Relaxed structures: Fm-3m KCl(110) on Fm-3m Na2Te(110)

4 cells of KCl(110) on 3 of Na2Te(110), with [1-10] along [1-1-2]; the film is strained by +0.2% and +0.2% in the plane and −0.1% along its normal. The learned potential PET-MAD placed the film on the substrate, for up to three pairs of terminations. DFT then relaxed up to 6 Å on each side of the interface, with the rest of the substrate held and the rest of the film rigid, and the same atoms of each slab alone.

The interface (36 Cl, 36 K, 48 Na and 24 Te atoms), relaxed in r2SCAN+rVV10:
144
Lattice="5.1078 7.2235 0 -10.2155 7.2235 0 0 0 51.2" pbc="T T F"
Na 0.009 1.986 6.625
Te -2.543 3.611 6.562
Na -5.099 5.235 6.629
Na 0.009 5.235 6.629
Na -5.098 9.209 6.625
Na 0.009 9.209 6.625
Te -7.651 10.834 6.562
Te -2.543 10.834 6.562
Na -5.099 12.459 6.629
Te -0.001 0.002 9.003
Te -5.109 7.226 9.003
Te -0.001 7.226 9.003
Na -2.553 1.822 9.07
Na -2.555 5.4 9.067
Na 2.553 5.401 9.067
Na -7.66 9.046 9.07
Na -2.553 9.046 9.07
Na -2.555 12.624 9.067
Na 0 1.806 11.611
Te -2.554 3.612 11.611
Te 2.554 3.612 11.611
Na -5.108 5.418 11.611
Na 0 5.418 11.611
Na -5.108 9.029 11.611
Na 0 9.029 11.611
Te -2.554 10.835 11.611
Na -5.108 12.641 11.611
Te 0 0 14.165
Na -2.554 1.806 14.165
Na -7.662 5.418 14.165
Na -2.554 5.418 14.165
Na 2.554 5.418 14.165
Te -5.108 7.223 14.165
Te 0 7.223 14.165
Na -7.662 9.029 14.165
Na -2.554 9.029 14.165
Na 0 1.806 16.719
Te -2.554 3.612 16.719
Te 2.554 3.612 16.719
Na -5.108 5.418 16.719
Na 0 5.418 16.719
Na -5.108 9.029 16.719
Na 0 9.029 16.719
Te -2.554 10.835 16.719
Na -5.108 12.641 16.719
Te 0 0 19.272
Na -2.554 1.806 19.272
Na -7.662 5.418 19.272
Na -2.554 5.418 19.272
Na 2.554 5.418 19.272
Te -5.108 7.223 19.272
Te 0 7.223 19.272
Na -7.662 9.029 19.272
Na -2.554 9.029 19.272
Na -0.038 9.164 21.683
Te -2.509 3.573 21.834
Na -5.088 5.366 21.795
Na -0.012 5.451 21.753
Na -5.01 8.993 21.79
Na -0.063 1.748 21.857
Te -2.589 10.921 21.854
Na -5.131 12.611 21.865
Te 2.525 3.578 21.97
Na -7.559 8.413 23.856
Te -0.137 7.481 24.1
Na -2.297 5.397 24.271
Te -4.939 7.006 24.285
Na -2.75 9.068 24.285
Na 2.217 5.68 24.421
Te -5.163 14.297 24.413
Na 2.564 9.015 24.523
Na -2.512 12.57 24.936
Cl -1.873 3.385 26.734
Cl -3.135 10.412 26.724
K -5.827 12.061 27.134
K -4.46 5.104 27.18
Cl 1.725 6.274 27.25
K 0.793 1.472 27.256
K -0.912 8.168 27.259
Cl -7.058 6.793 27.412
K -5.189 8.46 29.12
K -0.09 4.814 29.161
K 2.497 8.466 29.215
Cl -7.655 10.309 29.211
Cl -2.665 6.639 29.251
Cl -0.054 10.242 29.356
K -2.641 12.008 29.421
Cl -5.183 13.916 29.445
Cl -1.291 3.019 31.421
Cl 1.142 6.666 31.439
K -3.852 4.824 31.487
Cl -6.378 6.638 31.486
K -1.39 8.444 31.49
K -8.911 8.464 31.474
Cl -3.976 10.218 31.463
K -6.524 12.088 31.48
K -0.065 4.836 33.67
Cl -2.619 6.642 33.67
K -5.173 8.447 33.67
K 2.489 8.447 33.67
Cl -7.727 10.253 33.67
Cl -0.065 10.253 33.67
K -2.619 12.059 33.67
Cl -5.173 13.865 33.67
Cl -1.342 3.03 35.875
K -3.896 4.836 35.875
Cl -6.45 6.642 35.875
Cl 1.212 6.642 35.875
K -9.004 8.447 35.875
K -1.342 8.447 35.875
Cl -3.896 10.253 35.875
K -6.45 12.059 35.875
K -0.065 4.836 38.08
Cl -2.619 6.642 38.08
K -5.173 8.447 38.08
K 2.489 8.447 38.08
Cl -7.727 10.253 38.08
Cl -0.065 10.253 38.08
K -2.619 12.059 38.08
Cl -5.173 13.865 38.08
Cl -1.342 3.03 40.285
K -3.896 4.836 40.285
Cl -6.45 6.642 40.285
Cl 1.212 6.642 40.285
K -9.004 8.447 40.285
K -1.342 8.447 40.285
Cl -3.896 10.253 40.285
K -6.45 12.059 40.285
K -0.059 4.837 42.525
Cl -2.616 6.64 42.516
K -5.167 8.449 42.525
K 2.495 8.449 42.525
Cl -7.724 10.252 42.516
Cl -0.062 10.252 42.516
K -2.613 12.06 42.525
Cl -5.17 13.863 42.516
Cl -1.334 3.03 44.648
K -3.895 4.831 44.596
Cl -6.442 6.642 44.648
Cl 1.22 6.642 44.648
K -9.003 8.443 44.596
K -1.341 8.443 44.596
Cl -3.888 10.254 44.648
K -6.449 12.054 44.596

The strained slab of Fm-3m KCl(110) alone (36 Cl and 36 K atoms), relaxed in r2SCAN+rVV10:
72
Lattice="5.1078 7.2235 0 -10.2155 7.2235 0 0 0 30.72" pbc="T T F"
Cl -1.336 3.025 6.589
Cl -6.445 6.637 6.584
Cl 1.225 6.622 6.584
Cl -3.883 10.241 6.586
K -3.888 4.833 6.657
K -9.002 8.443 6.656
K -1.333 8.431 6.658
K -6.444 12.042 6.66
K -0.059 4.828 8.716
K -5.165 8.444 8.71
K 2.495 8.439 8.703
Cl -0.06 10.247 8.743
K -2.608 12.06 8.699
Cl -5.171 13.857 8.742
Cl -2.613 6.636 8.751
Cl -7.724 10.242 8.751
Cl -1.341 3.023 10.954
K -3.894 4.827 10.974
Cl -6.448 6.636 10.958
Cl 1.214 6.638 10.957
K -9.003 8.435 10.976
K -1.337 8.444 10.975
Cl -3.894 10.252 10.953
K -6.446 12.054 10.973
K -0.065 4.83 13.158
Cl -2.619 6.636 13.158
K -5.173 8.442 13.158
K 2.489 8.442 13.158
Cl -7.727 10.248 13.158
Cl -0.065 10.248 13.158
K -2.619 12.054 13.158
Cl -5.173 13.86 13.158
Cl -1.342 3.025 15.363
K -3.896 4.83 15.363
Cl -6.45 6.636 15.363
Cl 1.211 6.636 15.363
K -9.004 8.442 15.363
K -1.342 8.442 15.363
Cl -3.896 10.248 15.363
K -6.45 12.054 15.363
K -0.065 4.83 17.568
Cl -2.619 6.636 17.568
K -5.173 8.442 17.568
K 2.489 8.442 17.568
Cl -7.727 10.248 17.568
Cl -0.065 10.248 17.568
K -2.619 12.054 17.568
Cl -5.173 13.86 17.568
Cl -1.342 3.025 19.773
K -3.896 4.83 19.773
Cl -6.45 6.636 19.773
Cl 1.211 6.636 19.773
K -9.004 8.442 19.773
K -1.342 8.442 19.773
Cl -3.896 10.248 19.773
K -6.45 12.054 19.773
K -0.06 4.832 22.012
Cl -2.616 6.635 22.003
K -5.167 8.444 22.012
K 2.494 8.444 22.012
Cl -7.724 10.246 22.003
Cl -0.063 10.246 22.003
K -2.613 12.055 22.012
Cl -5.17 13.858 22.003
Cl -1.334 3.025 24.136
K -3.895 4.826 24.084
Cl -6.442 6.637 24.136
Cl 1.22 6.637 24.136
K -9.003 8.438 24.084
K -1.341 8.438 24.084
Cl -3.888 10.249 24.136
K -6.449 12.049 24.084
